Relaxed structures: Pa-3 PdSb2(100) on P21/m TaS3(10-2)

3 cells of PdSb2(100) on 2 of TaS3(10-2), with [010] along [010]; the film is strained by +4.2% and +3.1% in the plane and −3.2% along its normal. The learned potential PET-MAD placed the film on the substrate, for up to three pairs of terminations. DFT then relaxed up to 6 Å on each side of the interface, with the rest of the substrate held and the rest of the film rigid, and the same atoms of each slab alone.

The interface (24 Pd, 72 S, 48 Sb and 24 Ta atoms), relaxed in r2SCAN+rVV10:
168
Lattice="6.6955 0 0 0 20.2998 0 0 0 40.32" pbc="T T F"
S 2.51 4.533 7.285
S 5.858 4.533 7.285
S 2.516 9.431 7.75
S 5.864 9.431 7.75
S 2.511 2.536 7.919
S 5.859 2.536 7.919
S 2.517 12.63 8.432
S 5.865 12.63 8.432
Ta 0.844 10.749 8.82
Ta 4.191 10.749 8.82
Ta 0.837 4.022 9.086
Ta 4.185 4.022 9.086
S 0.839 6.605 9.119
S 4.186 6.605 9.119
S 2.507 20.182 9.112
S 5.855 20.182 9.112
S 2.516 11.889 10.35
S 5.864 11.889 10.35
S 2.511 17.675 10.484
S 5.858 17.675 10.484
S 0.835 2.047 10.757
S 4.183 2.047 10.757
S 2.51 4.635 10.818
S 5.858 4.635 10.818
Ta 2.515 7.338 10.841
Ta 5.862 7.338 10.841
S 0.841 9.221 10.835
S 4.189 9.221 10.835
Ta 0.836 19.535 10.778
Ta 4.184 19.535 10.778
S 0.837 14.999 10.903
S 4.184 14.999 10.903
S 2.509 0.091 12.458
S 5.857 0.091 12.458
Ta 2.51 2.658 12.486
Ta 5.857 2.658 12.486
S 0.837 6.812 12.533
S 4.185 6.812 12.533
Ta 2.51 16.023 12.469
Ta 5.858 16.023 12.469
S 0.839 14.17 12.806
S 4.186 14.17 12.806
S 0.837 17.731 13.095
S 4.185 17.731 13.095
S 0.837 4.161 13.618
S 4.185 4.161 13.618
S 2.511 11.236 13.851
S 5.859 11.236 13.851
S 0.837 2.174 14.308
S 4.185 2.174 14.308
S 2.511 9.25 14.541
S 5.859 9.25 14.541
S 2.518 15.984 15.069
S 5.867 15.984 15.068
S 2.519 19.568 15.352
S 5.868 19.568 15.353
Ta 0.842 10.779 15.645
Ta 4.192 10.778 15.646
S 0.845 13.362 15.632
S 4.194 13.362 15.631
S 2.576 6.659 15.693
S 5.9 6.659 15.696
Ta 0.846 17.705 15.695
Ta 4.194 17.706 15.693
S 2.607 4.239 17.342
S 4.219 8.848 17.315
S 0.86 8.85 17.311
S 2.52 11.459 17.344
Ta 2.519 14.207 17.317
Ta 5.867 14.207 17.317
S 2.524 18.755 17.255
S 5.871 18.755 17.256
S 6.001 4.259 17.428
Ta 0.919 6.135 17.397
Ta 4.27 6.111 17.431
S 5.869 11.453 17.351
S 0.845 16.063 17.671
S 4.193 16.065 17.668
S 4.368 1.628 18.002
S 0.99 1.566 18.055
Ta 2.545 9.517 19
Ta 5.888 9.516 19.028
S 0.844 13.569 19.02
S 4.195 13.578 19.014
S 2.573 6.943 19.072
S 5.93 6.95 19.081
Ta 2.662 2.843 19.447
Ta 6.04 2.749 19.551
S 1.041 0.952 20.039
S 4.324 0.966 19.988
S 4.204 11.047 20.131
S 4.335 4.357 20.242
S 0.87 11.025 20.165
S 1.072 4.301 20.43
S 0.885 8.987 20.77
S 4.181 9.025 20.803
Sb 6.118 2.54 22.56
Sb 4.874 5.956 22.686
Sb 6.261 16.204 22.724
Sb 4.955 12.837 22.837
Sb 4.912 19.569 22.845
Pd 0.533 4.866 23.307
Sb 6.312 9.452 23.394
Pd 3.832 1.606 23.452
Pd 3.906 8.345 23.485
Pd 0.642 11.86 23.452
Pd 3.93 15.196 23.505
Pd 0.562 18.532 23.501
Sb 1.367 0.738 23.801
Sb 3.052 4.076 23.901
Sb 1.448 14.316 23.875
Sb 3.035 17.649 23.893
Sb 1.483 7.339 23.958
Sb 3.06 10.887 23.95
Sb 6.428 3.721 25.648
Sb 4.857 0.273 25.699
Sb 4.888 7.022 25.699
Sb 4.888 13.786 25.7
Sb 6.34 17.17 25.683
Sb 6.293 10.397 26.045
Pd 0.616 1.256 26.362
Pd 3.941 4.592 26.409
Pd 0.634 14.76 26.428
Pd 3.888 18.137 26.429
Pd 0.661 7.91 26.49
Pd 3.865 11.374 26.491
Sb 1.424 19.02 27.044
Sb 3.084 2.091 27.075
Sb 1.49 5.43 27.113
Sb 3.107 8.82 27.091
Sb 1.455 12.281 27.109
Sb 3.097 15.616 27.064
Sb 6.418 2.148 28.847
Sb 4.824 5.529 28.848
Sb 6.418 8.914 28.847
Sb 4.824 12.296 28.848
Sb 6.418 15.681 28.847
Sb 4.824 19.062 28.848
Pd 3.987 1.25 29.518
Pd 0.564 4.629 29.527
Pd 3.987 8.017 29.518
Pd 0.564 11.396 29.527
Pd 3.987 14.783 29.518
Pd 0.564 18.162 29.527
Sb 1.556 0.308 30.251
Sb 2.989 3.687 30.258
Sb 1.556 7.074 30.251
Sb 2.989 10.454 30.258
Sb 1.556 13.841 30.251
Sb 2.989 17.22 30.258
Sb 4.849 0.889 32.088
Sb 6.409 4.278 32.09
Sb 4.849 7.656 32.088
Sb 6.409 11.045 32.09
Sb 4.849 14.422 32.088
Sb 6.409 17.811 32.09
Pd 0.64 1.823 32.38
Pd 3.916 5.209 32.379
Pd 0.64 8.59 32.38
Pd 3.916 11.976 32.379
Pd 0.64 15.357 32.38
Pd 3.916 18.742 32.379
Sb 2.96 2.866 33.12
Sb 1.6 6.25 33.13
Sb 2.96 9.633 33.12
Sb 1.6 13.017 33.13
Sb 2.96 16.399 33.12
Sb 1.6 19.783 33.13

The strained slab of Pa-3 PdSb2(100) alone (24 Pd and 48 Sb atoms), relaxed in r2SCAN+rVV10:
72
Lattice="6.6955 0 0 0 20.2998 0 0 0 24" pbc="T T F"
Sb 6.345 2.955 6.853
Sb 5.041 6.338 6.852
Sb 6.345 9.721 6.853
Sb 5.041 13.105 6.852
Sb 6.345 16.488 6.853
Sb 5.041 19.872 6.852
Pd 4.023 1.908 7.639
Pd 0.667 5.29 7.639
Pd 4.023 8.674 7.639
Pd 0.667 12.057 7.639
Pd 4.023 15.441 7.639
Pd 0.667 18.824 7.639
Sb 1.539 1.01 7.916
Sb 3.151 4.394 7.915
Sb 1.539 7.777 7.916
Sb 3.151 11.161 7.915
Sb 1.539 14.544 7.916
Sb 3.151 17.927 7.915
Sb 4.971 0.379 9.75
Sb 4.971 7.146 9.75
Sb 4.971 13.912 9.75
Sb 6.416 3.763 9.751
Sb 6.416 10.53 9.751
Sb 6.416 17.296 9.751
Pd 0.72 1.345 10.471
Pd 3.97 4.728 10.471
Pd 0.72 8.112 10.471
Pd 3.97 11.495 10.471
Pd 0.72 14.878 10.471
Pd 3.97 18.262 10.471
Sb 3.175 2.208 11.099
Sb 1.515 5.59 11.103
Sb 3.175 8.975 11.099
Sb 1.515 12.357 11.103
Sb 3.175 15.741 11.099
Sb 1.515 19.124 11.103
Sb 6.488 2.219 12.873
Sb 4.895 5.601 12.874
Sb 6.488 8.986 12.873
Sb 4.895 12.367 12.874
Sb 6.488 15.752 12.873
Sb 4.895 19.134 12.874
Pd 4.058 1.321 13.544
Pd 4.058 8.088 13.544
Pd 4.058 14.855 13.544
Pd 0.634 4.701 13.553
Pd 0.634 11.467 13.553
Pd 0.634 18.234 13.553
Sb 1.626 0.379 14.277
Sb 3.06 3.759 14.283
Sb 1.626 7.146 14.277
Sb 3.06 10.525 14.283
Sb 1.626 13.912 14.277
Sb 3.06 17.292 14.283
Sb 4.919 0.961 16.113
Sb 6.48 4.35 16.116
Sb 4.919 7.727 16.113
Sb 6.48 11.116 16.116
Sb 4.919 14.494 16.113
Sb 6.48 17.883 16.116
Pd 0.71 1.895 16.406
Pd 3.987 5.281 16.404
Pd 0.71 8.661 16.406
Pd 3.987 12.047 16.404
Pd 0.71 15.428 16.406
Pd 3.987 18.814 16.404
Sb 3.03 2.938 17.146
Sb 3.03 9.704 17.146
Sb 3.03 16.471 17.146
Sb 1.671 6.322 17.156
Sb 1.671 13.088 17.156
Sb 1.671 19.855 17.156

The interface (24 Pd, 72 S, 48 Sb and 24 Ta atoms), relaxed in r2SCAN+rVV10:
168
Lattice="6.6955 0 0 0 20.2998 0 0 0 43.2" pbc="T T F"
S 2.509 13.411 7.422
S 5.857 13.411 7.422
S 2.512 10.755 8.661
S 5.86 10.755 8.661
S 0.835 16.102 8.895
S 4.182 16.102 8.895
Ta 0.838 12.607 8.971
Ta 4.186 12.607 8.971
S 0.837 8.06 9.111
S 4.184 8.06 9.111
S 2.512 13.588 10.609
S 5.859 13.588 10.609
Ta 2.511 16.1 10.596
Ta 5.859 16.1 10.596
Ta 2.512 9.132 10.656
Ta 5.859 9.132 10.656
S 0.84 7.279 11.027
S 4.188 7.279 11.027
S 0.839 10.86 11.275
S 4.187 10.86 11.275
S 0.837 17.602 11.796
S 4.185 17.602 11.796
S 2.509 4.369 12.053
S 5.857 4.369 12.053
S 0.833 15.654 12.448
S 4.181 15.654 12.448
S 2.512 2.377 12.727
S 5.859 2.377 12.727
S 2.512 9.106 13.255
S 5.86 9.106 13.255
S 2.512 12.662 13.508
S 5.859 12.662 13.508
Ta 0.838 3.888 13.867
Ta 4.185 3.888 13.867
S 0.836 6.46 13.862
S 4.184 6.46 13.862
Ta 0.838 10.819 13.879
Ta 4.185 10.819 13.879
S 2.51 20.145 13.939
S 5.857 20.145 13.939
S 2.511 17.65 15.286
S 5.859 17.65 15.286
S 2.511 11.873 15.43
S 5.859 11.873 15.43
Ta 2.511 7.309 15.533
Ta 5.859 7.309 15.533
S 0.837 1.969 15.581
S 4.185 1.969 15.581
S 2.511 4.553 15.577
S 5.859 4.553 15.577
Ta 0.837 19.513 15.625
Ta 4.185 19.513 15.625
S 0.837 14.949 15.729
S 4.185 14.949 15.729
S 0.837 9.172 15.873
S 4.185 9.172 15.873
S 0.834 6.682 17.225
S 4.187 6.682 17.226
S 2.511 0.061 17.305
S 5.86 0.061 17.309
Ta 2.511 2.635 17.301
Ta 5.859 2.635 17.301
Ta 2.515 16.009 17.271
Ta 5.863 16.005 17.275
S 0.846 14.143 17.64
S 4.187 14.143 17.633
S 0.84 17.728 17.912
S 4.193 17.733 17.9
S 0.837 4.157 18.426
S 4.185 4.156 18.427
S 2.506 11.088 18.753
S 5.87 10.261 18.986
S 0.838 2.165 19.12
S 4.185 2.163 19.119
S 2.505 9.155 19.381
S 2.532 15.997 19.855
S 5.869 15.966 19.869
S 2.514 19.553 20.149
S 5.883 19.568 20.172
S 0.88 13.229 20.387
S 4.192 13.226 20.376
S 5.865 8.912 20.546
Ta 0.847 17.696 20.529
Ta 4.207 17.72 20.514
Ta 4.021 10.75 20.696
Ta 1.014 10.758 20.716
Ta 2.596 14.293 21.945
Ta 5.856 14.136 21.99
S 2.528 18.771 22.083
S 5.878 18.772 22.086
S 5.835 11.463 22.264
S 2.539 10.268 22.499
S 0.842 16.02 22.467
S 4.244 16.09 22.451
S 1.001 13.294 23.484
S 4.105 13.519 23.632
Sb 2.559 10.783 25.311
Sb 1.303 0.762 25.45
Sb 2.603 4.136 25.472
Sb 1.282 7.498 25.45
Sb 2.63 17.643 25.458
Sb 1.218 14.236 25.813
Pd 0.242 9.827 26.131
Pd 3.622 13.166 26.055
Pd 0.272 3.095 26.218
Pd 3.616 6.469 26.204
Pd 0.262 16.635 26.182
Pd 3.633 20.01 26.198
Sb 4.46 8.947 26.517
Sb 4.479 2.205 26.566
Sb 6.096 5.582 26.569
Sb 4.486 15.717 26.625
Sb 6.125 19.124 26.563
Sb 6.057 12.253 26.673
Sb 1.212 1.723 28.377
Sb 2.681 5.105 28.384
Sb 1.201 8.5 28.354
Sb 2.738 11.955 28.367
Sb 2.68 18.649 28.368
Sb 1.212 15.33 28.619
Pd 3.664 2.684 29.112
Pd 0.227 6.073 29.11
Pd 3.653 9.489 29.056
Pd 0.241 12.839 29.141
Pd 0.238 19.611 29.114
Pd 3.672 16.229 29.155
Sb 4.465 0.17 29.745
Sb 6.121 3.552 29.745
Sb 4.463 6.957 29.733
Sb 6.119 10.32 29.751
Sb 4.478 13.709 29.817
Sb 6.093 17.146 29.806
Sb 1.151 0.231 31.528
Sb 2.744 3.616 31.527
Sb 1.151 6.998 31.528
Sb 2.744 10.383 31.527
Sb 1.151 13.764 31.528
Sb 2.744 17.149 31.527
Pd 0.314 2.718 32.199
Pd 3.586 6.097 32.207
Pd 0.314 9.485 32.199
Pd 3.586 12.864 32.207
Pd 0.314 16.252 32.199
Pd 3.586 19.631 32.207
Sb 4.578 1.776 32.931
Sb 6.011 5.155 32.938
Sb 4.578 8.543 32.931
Sb 6.011 11.922 32.938
Sb 4.578 15.309 32.931
Sb 6.011 18.689 32.938
Sb 1.175 2.357 34.768
Sb 2.736 5.747 34.77
Sb 1.175 9.124 34.768
Sb 2.736 12.513 34.77
Sb 1.175 15.891 34.768
Sb 2.736 19.28 34.77
Pd 3.662 3.292 35.06
Pd 0.243 6.677 35.059
Pd 3.662 10.058 35.06
Pd 0.243 13.444 35.059
Pd 3.662 16.825 35.06
Pd 0.243 20.211 35.059
Sb 4.623 0.952 35.81
Sb 5.982 4.335 35.8
Sb 4.623 7.718 35.81
Sb 5.982 11.101 35.8
Sb 4.623 14.485 35.81
Sb 5.982 17.868 35.8
